Relaxed crystal structures

K2AuH4 (I4/mmm), relaxed in r2SCAN:
{"group": "I4/mmm", "cell": {"a": 5.819, "c": 7.97}, "sites": [["K", "4d", 0, 0.5, 0.25], ["Au", "2a", 0, 0, 0], ["H", "8h", 0.2029, 0.2029, 0]]}

CaY2H4 (R-3m), relaxed in r2SCAN:
{"group": "R-3m", "cell": {"a": 3.691, "c": 27.888}, "sites": [["Ca", "3a", 0, 0, 0], ["Y", "6c", 0, 0, 0.2239], ["H", "6c", 0, 0, 0.087], ["H", "6c", 0, 0, 0.3017]]}

LuY2H4 (R-3m), relaxed in r2SCAN:
{"group": "R-3m", "cell": {"a": 3.619, "c": 26.74}, "sites": [["Lu", "3a", 0, 0, 0], ["Y", "6c", 0, 0, 0.2254], ["H", "6c", 0, 0, 0.0818], ["H", "6c", 0, 0, 0.3078]]}

GdY2H4 (R-3m), relaxed in r2SCAN:
{"group": "R-3m", "cell": {"a": 3.671, "c": 54.05}, "sites": [["Y", "6c", 0, 0, 0.3607], ["Y", "6c", 0, 0, 0.0838], ["Gd", "6c", 0, 0, 0.1944], ["H", "6c", 0, 0, 0.319], ["H", "6c", 0, 0, 0.4022], ["H", "6c", 0, 0, 0.0422], ["H", "6c", 0, 0, 0.2369]]}

LuY2H4 (R-3m), relaxed in r2SCAN:
{"group": "R-3m", "cell": {"a": 3.642, "c": 52.868}, "sites": [["Y", "6c", 0, 0, 0.3616], ["Y", "6c", 0, 0, 0.086], ["Lu", "6c", 0, 0, 0.1931], ["H", "6c", 0, 0, 0.319], ["H", "6c", 0, 0, 0.404], ["H", "6c", 0, 0, 0.0433], ["H", "6c", 0, 0, 0.2341]]}

LaY2H4 (R-3m), relaxed in r2SCAN:
{"group": "R-3m", "cell": {"a": 3.692, "c": 56.072}, "sites": [["Y", "6c", 0, 0, 0.3602], ["Y", "6c", 0, 0, 0.08], ["La", "6c", 0, 0, 0.1969], ["H", "6c", 0, 0, 0.3199], ["H", "6c", 0, 0, 0.4001], ["H", "6c", 0, 0, 0.0402], ["H", "6c", 0, 0, 0.24]]}
